Relaxed structures from a DFT study of Al vacancy in Al2Sc (Fd-3m)

They can include metastable forms and reference structures, such as a clean host or a free molecule. Learned potentials proposed many of the starting structures, and made any amorphous part.

A periodic cell (Al63Sc32), relaxed in r2SCAN:
95
Lattice="7.557 7.557 7.557 -7.557 7.557 7.557 -7.557 -7.557 7.557" pbc="T T T"
Sc 1.893 1.894 1.893
Al -0.94 0.945 2.828
Sc -3.773 -0.005 3.776
Sc 0.013 3.785 3.784
Al -2.835 -2.834 4.723
Al -0.935 -0.934 4.72
Al 0.98 0.981 4.704
Al -4.718 2.828 4.719
Al -2.835 4.723 4.722
Al 2.913 2.915 4.774
Sc -5.663 -1.895 5.67
Sc -1.888 1.895 5.661
Sc 1.83 5.691 5.69
Al 4.67 6.531 6.53
Al -6.613 -4.728 6.617
Al -2.831 -0.938 6.606
Al -4.725 0.945 6.612
Al 0.95 2.84 6.617
Al -0.952 4.727 6.618
Al -2.838 6.622 6.622
Sc 0.009 0.01 7.547
Sc -3.773 -3.772 7.571
Sc -7.549 -0.009 7.565
Sc -3.782 3.785 7.551
Sc 3.755 3.756 7.614
Sc -0.011 7.566 7.566
Sc 7.551 7.552 7.551
Al -8.497 -4.729 8.501
Al -6.577 -2.852 8.537
Al -4.718 -0.939 8.508
Al -2.835 0.95 8.495
Al -0.945 2.833 8.501
Al -6.65 4.742 8.465
Al 0.938 4.723 8.506
Al -4.729 6.618 8.501
Al 2.828 6.606 8.494
Al -2.853 8.538 8.537
Al 4.741 8.465 8.464
Sc -1.867 -1.866 9.388
Sc -5.678 1.899 9.436
Sc 5.66 5.661 9.431
Sc 1.898 9.436 9.436
Sc -9.445 -1.895 9.451
Sc 1.879 1.88 9.455
Sc -1.896 5.67 9.451
Al -6.606 -0.939 10.396
Al -8.502 0.945 10.389
Al -0.952 0.938 10.385
Al -10.396 2.828 10.396
Al -2.839 2.84 10.384
Al -4.734 4.726 10.38
Al 2.827 4.72 10.396
Al -6.613 6.618 10.385
Al 0.944 6.613 10.389
Al -0.94 8.509 10.396
Al 4.725 10.381 10.38
Al -4.644 -2.782 10.47
Al -2.783 10.472 10.471
Sc -11.338 -0.005 11.341
Sc -3.802 0.058 11.312
Sc -7.563 3.785 11.332
Sc -0.006 3.776 11.341
Sc -3.773 7.572 11.341
Sc 0.058 11.313 11.312
Al -1.026 -1.025 12.227
Al -8.509 -0.938 12.283
Al 0.907 0.908 12.298
Al -6.619 0.95 12.279
Al -4.73 2.84 12.276
Al 2.823 2.824 12.282
Al -2.835 4.723 12.279
Al -0.939 6.606 12.283
Al 0.949 8.496 12.279
Sc -9.453 1.895 13.227
Sc -1.897 1.874 13.217
Sc -5.663 5.67 13.218
Sc -1.867 9.389 13.246
Sc 1.874 13.219 13.218
Al -1.026 12.228 14.088
Al -12.286 0.945 14.174
Al -4.729 0.938 14.162
Al -6.613 2.833 14.169
Al -8.496 4.727 14.163
Al -0.935 4.721 14.179
Al -2.831 6.606 14.175
Al -4.718 8.509 14.174
Al 0.937 10.386 14.163
Sc -3.773 3.776 15.108
Al -8.497 2.84 16.065
Al -6.607 4.723 16.052
Al -4.725 6.613 16.058
Al -2.835 8.496 16.063
Al -0.952 10.386 16.051
Al -4.718 4.72 17.941
Al -6.62 6.606 17.942
